Relaxed structures: Fd-3m CoAl2O4(111) on Cmc21 Si2N2O(100)

2 cells of CoAl2O4(111) on 2 of Si2N2O(100), with [10-1] along [010]; the film is strained by −1.9% and −3.8% in the plane and +1.6% along its normal. The learned potential PET-MAD placed the film on the substrate, for up to three pairs of terminations. DFT then relaxed up to 6 Å on each side of the interface, with the rest of the substrate held and the rest of the film rigid, and the same atoms of each slab alone.

The interface (32 Al, 16 Co, 40 N, 84 O and 40 Si atoms), relaxed in r2SCAN+rVV10:
212
Lattice="0 5.4893 0 -9.6977 0 0 0 0 57.6" pbc="T T F"
O -9.358 1.614 7.057
O -4.509 1.614 7.057
Si -9.64 1.877 8.526
Si -4.791 1.877 8.526
N -6.482 2.065 9.098
N -1.633 2.065 9.098
N -8.938 3.452 9.122
Si -7.298 3.494 9.084
N -4.09 3.452 9.122
Si -2.449 3.494 9.084
N -6.495 4.841 9.616
N -1.646 4.841 9.616
N -8.952 0.736 9.714
N -4.103 0.736 9.714
Si -7.286 0.851 10.016
Si -2.437 0.851 10.016
Si -9.667 4.72 10.024
Si -4.818 4.72 10.024
O -6.991 1.145 11.589
O -2.143 1.145 11.589
O -9.474 4.321 11.589
O -4.625 4.321 11.589
Si -7.274 0.83 13.158
Si -2.425 0.83 13.158
Si -4.85 4.659 13.158
Si -0.001 4.659 13.158
N -8.948 0.682 13.521
N -4.1 0.682 13.521
N -6.524 4.807 13.521
N -1.675 4.807 13.521
N -6.524 2.062 14.097
N -1.675 2.062 14.097
N -8.948 3.427 14.097
N -4.1 3.427 14.097
Si -4.85 1.915 14.46
Si -0.001 1.915 14.46
Si -7.274 3.575 14.46
Si -2.425 3.575 14.46
O -9.443 1.574 16.028
O -4.594 1.574 16.028
O -7.019 3.915 16.028
O -2.17 3.915 16.028
Si -4.85 1.915 17.595
Si -0.001 1.915 17.595
Si -7.274 3.575 17.595
Si -2.425 3.575 17.595
N -6.524 2.062 17.958
N -1.675 2.062 17.958
N -8.948 3.427 17.958
N -4.1 3.427 17.958
N -8.948 0.682 18.535
N -4.1 0.682 18.535
N -6.524 4.807 18.535
N -1.675 4.807 18.535
Si -7.274 0.83 18.897
Si -2.425 0.83 18.897
Si -4.85 4.659 18.897
Si -0.001 4.659 18.897
O -7.019 1.171 20.465
O -2.17 1.171 20.465
O -9.443 4.319 20.465
O -4.594 4.319 20.465
Si -7.274 0.83 22.033
Si -2.425 0.83 22.033
Si -4.85 4.659 22.033
Si -0.001 4.659 22.033
N -8.948 0.682 22.395
N -4.1 0.682 22.395
N -6.524 4.807 22.395
N -1.675 4.807 22.395
N -6.524 2.062 22.972
N -1.675 2.062 22.972
N -8.948 3.427 22.972
N -4.1 3.427 22.972
Si -4.85 1.915 23.334
Si -0.001 1.915 23.334
Si -7.274 3.575 23.334
Si -2.425 3.575 23.334
O -9.446 1.593 24.918
O -4.589 1.576 24.876
O -7.027 3.898 24.914
O -2.128 3.884 24.908
Si -9.668 1.918 26.493
Si -4.823 1.888 26.45
Si -2.426 3.541 26.472
Si -7.162 3.55 26.501
N -6.489 2.015 26.84
N -4.078 3.396 26.822
N -1.619 2.072 26.905
N -8.869 3.407 26.878
N -4.039 0.647 27.274
N -8.874 0.686 27.408
N -6.443 4.767 27.448
N -1.643 4.816 27.38
Si -9.687 4.729 27.47
Si -2.442 0.851 27.838
Si -4.751 4.655 27.823
Si -7.17 0.798 27.886
O -4.25 4.515 29.317
O -7.003 1.066 29.429
O -2.392 1.06 29.424
Al -3.454 5.475 30.598
Co -6.694 5.443 30.87
Co -1.803 2.561 30.965
O -2.722 4.182 31.655
O -4.961 5.482 31.716
O -2.824 1.209 31.84
O -0.126 2.724 31.755
O -7.51 4.139 31.849
O -0.294 0.052 31.883
O -5.167 2.725 31.932
Al -9.142 4.147 32.675
Al -4.29 4.054 32.823
Al -9.373 1.407 32.9
Al -4.369 1.36 32.871
Al -6.654 2.954 32.918
Al -1.87 5.428 32.858
O -8.293 2.673 33.686
O -3.502 5.415 33.794
O -8.563 0.02 33.969
O -5.881 1.526 33.99
O -3.692 2.706 34.01
O -0.966 4.213 33.972
O -1.062 1.202 34.061
O -5.79 4.033 34.08
Co -6.812 0.036 34.718
Co -1.932 2.76 34.727
Al -0.274 5.435 35.234
Al -5.112 2.723 35.256
Co -8.334 2.697 35.69
Co -3.488 5.444 35.728
O -9.242 1.192 36.499
O -4.411 1.463 36.492
O -6.564 2.685 36.486
O -4.393 3.937 36.499
O -9.26 4.208 36.492
O -1.715 5.43 36.486
O -1.899 2.689 36.648
O -6.748 5.434 36.648
Al -5.932 1.322 37.611
Al -1.082 1.322 37.611
Al -3.506 2.693 37.613
Al -5.931 4.066 37.611
Al -1.083 4.067 37.611
Al -8.355 5.438 37.613
O -5.114 2.699 38.575
O -0.265 5.443 38.575
O -7.451 1.18 38.732
O -2.617 1.452 38.726
O -0.45 2.703 38.736
O -2.602 3.925 38.732
O -7.466 4.196 38.726
O -5.299 5.447 38.736
Co -8.373 2.688 39.45
Co -3.525 5.432 39.45
Al -1.889 2.695 39.978
Al -6.738 5.439 39.978
Co -5.105 2.7 40.504
Co -0.256 5.445 40.504
O -6.01 1.192 41.23
O -1.178 1.463 41.224
O -3.331 2.685 41.217
O -1.161 3.937 41.23
O -6.027 4.208 41.224
O -8.18 5.43 41.217
O -8.364 2.689 41.379
O -3.515 5.434 41.379
Al -7.547 1.322 42.343
Al -2.699 1.322 42.342
Al -0.274 2.693 42.344
Al -7.548 4.067 42.342
Al -2.699 4.066 42.343
Al -5.122 5.438 42.344
O -1.881 2.699 43.306
O -6.73 5.443 43.306
O -4.218 1.18 43.463
O -9.082 1.452 43.457
O -6.915 2.703 43.468
O -9.067 3.925 43.463
O -4.233 4.196 43.457
O -2.067 5.447 43.468
Co -5.146 2.689 44.194
Co -0.292 5.429 44.228
Al -8.348 2.662 44.737
Al -3.515 5.447 44.665
Co -1.817 2.78 45.231
Co -6.721 5.476 45.21
O -2.824 1.27 45.803
O -7.566 3.931 45.932
O -2.75 4.281 45.908
O -4.956 5.45 45.931
O -7.647 1.443 45.991
O -0.087 2.72 46.011
O -5.181 2.738 46.122
O -0.327 5.387 46.212
Al -1.961 0.173 46.964
Al -4.292 1.35 46.981
Al -8.987 4.098 47.047
Al -6.762 2.662 47.126
Al -4.232 4.114 47.055
Al -9.233 1.363 47.324
O -3.456 0.011 47.975
O -3.552 2.721 47.985
O -8.334 2.745 48.073
O -1.139 1.218 48.178
O -5.795 1.453 48.246
O -8.569 5.404 48.202
O -5.74 3.913 48.374
Co -6.811 5.412 48.641
Al -4.817 2.621 49.251
Co -2.437 1.613 49.44
O -3.869 2.069 50.548

The strained slab of Fd-3m CoAl2O4(111) alone (32 Al, 16 Co and 64 O atoms), relaxed in r2SCAN+rVV10:
112
Lattice="0 5.4893 0 -9.6977 0 0 0 0 34.56" pbc="T T F"
O -4.697 4.84 6.679
Co -6.073 4.285 7.826
Al -3.756 5.393 7.971
Co -1.813 2.7 8.463
O -2.888 1.215 8.862
O -2.81 4.226 9.003
O -0.103 2.712 9.062
O -7.492 4.014 9.076
O -0.306 0.051 9.167
O -5.186 2.814 9.242
O -5.063 5.477 9.214
Al -9.092 4.158 9.913
Al -1.864 5.442 10.124
Al -9.353 1.399 10.199
Al -4.401 1.404 10.154
Al -6.683 2.969 10.284
Al -4.326 4.132 10.258
O -8.313 2.681 11.022
O -3.457 0.039 11.097
O -8.552 0.015 11.23
O -1.064 1.216 11.327
O -5.878 1.571 11.305
O -3.687 2.736 11.294
O -0.979 4.231 11.257
O -5.796 4.051 11.443
Co -6.82 0.077 12.025
Co -1.913 2.774 12.031
Al -0.276 5.438 12.518
Al -5.109 2.731 12.582
Co -8.333 2.714 13.009
Co -3.473 5.466 13.041
O -9.235 1.209 13.802
O -4.404 1.481 13.795
O -6.557 2.703 13.789
O -4.386 3.954 13.802
O -9.253 4.225 13.795
O -1.708 5.447 13.789
O -1.892 2.706 13.951
O -6.741 5.451 13.951
Al -5.925 1.34 14.913
Al -1.075 1.339 14.914
Al -3.499 2.71 14.915
Al -5.924 4.084 14.914
Al -1.076 4.084 14.913
Al -8.348 5.455 14.915
O -5.107 2.716 15.877
O -0.258 5.461 15.877
O -7.444 1.197 16.034
O -2.61 1.469 16.029
O -0.443 2.72 16.039
O -2.595 3.942 16.034
O -7.459 4.214 16.029
O -5.292 5.465 16.039
Co -8.367 2.705 16.752
Co -3.518 5.45 16.752
Al -1.883 2.712 17.28
Al -6.732 5.457 17.28
Co -5.098 2.718 17.807
Co -0.249 5.462 17.807
O -6.003 1.209 18.533
O -1.171 1.481 18.526
O -3.325 2.703 18.52
O -1.154 3.954 18.533
O -6.02 4.225 18.526
O -8.173 5.447 18.52
O -8.357 2.706 18.682
O -3.508 5.451 18.682
Al -7.54 1.339 19.645
Al -2.692 1.34 19.644
Al -0.267 2.71 19.646
Al -7.541 4.084 19.644
Al -2.692 4.084 19.645
Al -5.116 5.455 19.646
O -1.874 2.716 20.608
O -6.723 5.461 20.608
O -4.211 1.197 20.765
O -9.075 1.469 20.76
O -6.909 2.72 20.77
O -9.06 3.942 20.765
O -4.226 4.214 20.76
O -2.06 5.465 20.77
Co -5.139 2.707 21.496
Co -0.285 5.446 21.531
Al -8.341 2.679 22.039
Al -3.508 5.464 21.968
Co -6.715 0.004 22.513
Co -1.81 2.797 22.534
O -2.817 1.287 23.106
O -7.559 3.948 23.234
O -2.743 4.299 23.211
O -4.949 5.467 23.234
O -7.64 1.46 23.293
O -0.081 2.737 23.313
O -5.175 2.755 23.425
O -0.321 5.404 23.515
Al -1.954 0.19 24.266
Al -4.285 1.367 24.283
Al -8.98 4.115 24.35
Al -6.755 2.679 24.428
Al -4.225 4.132 24.358
Al -9.226 1.381 24.627
O -3.449 0.028 25.278
O -3.545 2.738 25.287
O -8.327 2.763 25.376
O -1.132 1.235 25.48
O -5.789 1.471 25.549
O -8.562 5.422 25.504
O -5.734 3.93 25.676
Co -6.804 5.43 25.944
Al -4.81 2.638 26.554
Co -2.43 1.631 26.743
O -3.863 2.086 27.851

The interface (32 Al, 16 Co, 40 N, 84 O and 40 Si atoms), relaxed in r2SCAN+rVV10:
212
Lattice="0 5.4893 0 -9.6977 0 0 0 0 57.6" pbc="T T F"
O -9.358 1.614 6.882
O -4.509 1.614 6.882
Si -9.64 1.877 8.351
Si -4.791 1.877 8.351
N -6.482 2.065 8.923
N -1.633 2.065 8.923
N -8.938 3.452 8.947
Si -7.298 3.494 8.909
N -4.09 3.452 8.947
Si -2.449 3.494 8.909
N -6.495 4.841 9.441
N -1.646 4.841 9.441
N -8.952 0.736 9.539
N -4.103 0.736 9.539
Si -7.286 0.851 9.841
Si -2.437 0.851 9.841
Si -9.667 4.72 9.85
Si -4.818 4.72 9.85
O -6.991 1.145 11.414
O -2.143 1.145 11.414
O -9.474 4.321 11.415
O -4.625 4.321 11.415
Si -7.274 0.83 12.983
Si -2.425 0.83 12.983
Si -4.85 4.659 12.983
Si -0.001 4.659 12.983
N -8.948 0.682 13.346
N -4.1 0.682 13.346
N -6.524 4.807 13.346
N -1.675 4.807 13.346
N -6.524 2.062 13.923
N -1.675 2.062 13.923
N -8.948 3.427 13.923
N -4.1 3.427 13.923
Si -4.85 1.915 14.285
Si -0.001 1.915 14.285
Si -7.274 3.575 14.285
Si -2.425 3.575 14.285
O -9.443 1.574 15.853
O -4.594 1.574 15.853
O -7.019 3.915 15.853
O -2.17 3.915 15.853
Si -4.85 1.915 17.421
Si -0.001 1.915 17.421
Si -7.274 3.575 17.421
Si -2.425 3.575 17.421
N -6.524 2.062 17.783
N -1.675 2.062 17.783
N -8.948 3.427 17.783
N -4.1 3.427 17.783
N -8.948 0.682 18.36
N -4.1 0.682 18.36
N -6.524 4.807 18.36
N -1.675 4.807 18.36
Si -7.274 0.83 18.722
Si -2.425 0.83 18.722
Si -4.85 4.659 18.722
Si -0.001 4.659 18.722
O -7.019 1.171 20.29
O -2.17 1.171 20.29
O -9.443 4.319 20.29
O -4.594 4.319 20.29
Si -7.274 0.83 21.858
Si -2.425 0.83 21.858
Si -4.85 4.659 21.858
Si -0.001 4.659 21.858
N -8.948 0.682 22.22
N -4.1 0.682 22.22
N -6.524 4.807 22.22
N -1.675 4.807 22.22
N -6.524 2.062 22.797
N -1.675 2.062 22.797
N -8.948 3.427 22.797
N -4.1 3.427 22.797
Si -4.85 1.915 23.159
Si -0.001 1.915 23.159
Si -7.274 3.575 23.159
Si -2.425 3.575 23.159
O -9.426 1.561 24.711
O -4.586 1.59 24.735
O -7.004 3.914 24.73
O -2.201 3.918 24.731
Si -9.692 1.865 26.288
Si -4.875 1.919 26.297
Si -7.319 3.534 26.285
Si -2.351 3.538 26.303
N -6.532 2.044 26.648
N -1.678 2.001 26.61
N -8.968 3.393 26.65
N -4.063 3.403 26.691
N -8.939 0.641 27.2
N -4.077 0.683 27.209
Si -4.899 4.744 27.182
N -6.543 4.8 27.216
N -1.651 4.761 27.249
Si -2.363 0.8 27.667
Si -7.307 0.87 27.719
Si -9.671 4.633 27.651
O -2.161 1.133 29.181
O -7.077 1.18 29.222
O -9.345 4.333 29.18
Co -2.137 0.237 30.821
Al -9.118 4.431 30.858
Co -7.316 1.697 31.044
O -0.923 4.48 31.833
O -8.408 0.233 31.862
O -8.421 3.157 31.857
O -5.722 1.764 32.011
O -3.449 0.398 32.099
O -1.147 1.657 32.1
O -5.926 4.423 32.08
Al -5.079 0.327 32.878
Al -0.309 3.052 32.984
Al -7.49 4.488 33.023
Al -0.23 0.354 33.053
Al -5.296 3.071 33.114
Al -2.627 1.521 33.218
O -9.139 4.44 33.933
O -4.243 1.811 33.966
O -1.796 2.928 34.148
O -6.631 0.231 34.163
O -9.325 1.73 34.154
O -6.706 3.262 34.249
O -4.502 4.458 34.167
O -1.703 0.412 34.298
Co -7.563 1.698 34.914
Co -2.751 4.407 34.91
Al -5.914 4.521 35.424
Al -1.029 1.741 35.453
Co -4.273 1.764 35.925
Co -9.112 4.502 35.898
O -5.191 0.253 36.684
O -0.324 0.524 36.691
O -2.495 1.776 36.678
O -0.342 2.997 36.684
O -5.173 3.269 36.691
O -7.344 4.52 36.678
O -7.528 1.772 36.84
O -2.679 4.516 36.84
Al -6.712 0.394 37.802
Al -1.862 0.394 37.803
Al -9.135 1.768 37.804
Al -6.711 3.139 37.803
Al -1.863 3.139 37.802
Al -4.286 4.513 37.804
O -1.045 1.762 38.766
O -5.894 4.507 38.766
O -3.397 0.264 38.918
O -8.231 0.536 38.923
O -6.079 1.758 38.928
O -8.246 3.009 38.918
O -3.382 3.281 38.923
O -1.23 4.503 38.928
Co -4.305 1.773 39.641
Co -9.153 4.518 39.641
Al -7.518 1.766 40.169
Al -2.669 4.511 40.169
Co -1.036 1.761 40.696
Co -5.885 4.505 40.696
O -1.958 0.253 41.415
O -6.79 0.524 41.422
O -8.96 1.776 41.409
O -6.807 2.997 41.415
O -1.941 3.269 41.422
O -4.111 4.52 41.409
O -4.295 1.772 41.571
O -9.144 4.516 41.571
Al -8.327 0.394 42.534
Al -3.479 0.394 42.533
Al -5.902 1.768 42.535
Al -8.328 3.139 42.533
Al -3.478 3.139 42.534
Al -1.054 4.513 42.535
O -7.51 1.762 43.497
O -2.661 4.507 43.497
O -0.164 0.264 43.649
O -5.013 3.009 43.649
O -4.998 0.536 43.654
O -2.846 1.758 43.659
O -0.149 3.281 43.654
O -7.695 4.503 43.659
Co -1.077 1.772 44.385
Co -5.921 4.521 44.419
Al -4.279 1.799 44.928
Al -9.143 4.504 44.857
Co -7.446 1.681 45.422
Co -2.653 4.474 45.401
O -8.453 3.191 45.995
O -8.379 0.18 46.1
O -3.497 0.53 46.124
O -0.887 4.5 46.123
O -5.716 1.74 46.202
O -3.578 3.018 46.182
O -1.113 1.723 46.314
O -5.956 4.563 46.404
Al -0.163 0.346 47.247
Al -4.919 0.363 47.239
Al -0.223 3.111 47.172
Al -7.59 4.288 47.155
Al -2.693 1.8 47.317
Al -5.164 3.097 47.516
O -9.181 1.74 48.176
O -9.084 4.45 48.166
O -4.266 1.715 48.265
O -1.727 3.007 48.439
O -6.767 3.243 48.369
O -4.5 4.546 48.393
O -1.672 0.548 48.565
Co -2.742 4.538 48.832
Al -0.748 1.839 49.442
Co -8.065 2.844 49.632
O -9.497 2.388 50.739

The strained slab of Fd-3m CoAl2O4(111) alone (32 Al, 16 Co and 64 O atoms), relaxed in r2SCAN+rVV10:
112
Lattice="0 5.4893 0 -9.6977 0 0 0 0 34.56" pbc="T T F"
O -0.642 5.118 6.68
Co -2.018 0.181 7.826
Al -9.397 4.567 7.971
Co -7.454 1.772 8.463
O -8.529 3.256 8.864
O -8.452 0.246 9.003
O -3.436 0.457 9.077
O -5.744 1.759 9.062
O -1.13 1.658 9.242
O -5.947 4.42 9.168
O -1.006 4.485 9.214
Al -5.036 0.314 9.913
Al -7.506 4.519 10.124
Al -5.297 3.072 10.199
Al -0.345 3.068 10.155
Al -0.27 0.34 10.258
Al -2.627 1.503 10.284
O -4.257 1.791 11.022
O -9.099 4.434 11.097
O -4.495 4.457 11.23
O -6.62 0.24 11.257
O -9.329 1.736 11.295
O -1.822 2.901 11.305
O -6.705 3.257 11.327
O -1.74 0.422 11.443
Co -7.554 1.698 12.031
Co -2.764 4.395 12.025
Al -5.918 4.524 12.519
Al -1.053 1.742 12.582
Co -4.277 1.76 13.009
Co -9.115 4.496 13.041
O -5.197 0.248 13.795
O -0.331 0.52 13.802
O -2.501 1.771 13.789
O -0.348 2.993 13.795
O -5.18 3.264 13.802
O -7.35 4.516 13.789
O -7.534 1.767 13.951
O -2.685 4.512 13.951
Al -6.718 0.389 14.913
Al -1.868 0.39 14.914
Al -9.141 1.763 14.915
Al -6.717 3.134 14.914
Al -1.869 3.134 14.913
Al -4.292 4.508 14.915
O -1.051 1.757 15.877
O -5.9 4.502 15.877
O -3.403 0.26 16.029
O -8.237 0.531 16.034
O -6.085 1.753 16.039
O -8.252 3.004 16.029
O -3.388 3.276 16.034
O -1.236 4.498 16.039
Co -4.311 1.768 16.752
Co -9.16 4.513 16.752
Al -7.525 1.761 17.28
Al -2.676 4.506 17.28
Co -1.042 1.756 17.807
Co -5.891 4.5 17.807
O -1.965 0.248 18.526
O -6.796 0.52 18.533
O -8.966 1.771 18.52
O -6.813 2.993 18.526
O -1.947 3.264 18.533
O -4.117 4.516 18.52
O -4.301 1.767 18.682
O -9.15 4.512 18.682
Al -8.334 0.39 19.645
Al -3.485 0.389 19.645
Al -5.909 1.763 19.646
Al -8.334 3.134 19.645
Al -3.485 3.134 19.645
Al -1.06 4.508 19.646
O -7.516 1.757 20.608
O -2.667 4.502 20.608
O -0.171 0.26 20.76
O -5.004 0.531 20.765
O -2.853 1.753 20.77
O -5.019 3.004 20.76
O -0.155 3.276 20.765
O -7.702 4.498 20.77
Co -1.083 1.767 21.496
Co -5.927 4.516 21.53
Al -4.285 1.794 22.039
Al -9.149 4.499 21.968
Co -7.452 1.676 22.533
Co -2.659 4.469 22.512
O -8.459 3.186 23.106
O -8.385 0.175 23.211
O -3.504 0.525 23.235
O -0.893 4.495 23.234
O -5.722 1.736 23.313
O -3.584 3.013 23.293
O -1.119 1.718 23.425
O -5.962 4.559 23.515
Al -4.925 0.358 24.35
Al -0.23 3.106 24.283
Al -7.596 4.283 24.266
Al -0.169 0.341 24.358
Al -2.7 1.795 24.428
Al -5.171 3.092 24.627
O -9.187 1.735 25.287
O -9.09 4.445 25.277
O -4.272 1.71 25.376
O -6.774 3.238 25.48
O -4.506 4.541 25.504
O -1.733 3.002 25.55
O -1.678 0.543 25.676
Co -2.748 4.533 25.943
Al -0.754 1.834 26.553
Co -8.071 2.839 26.743
O -9.503 2.383 27.85
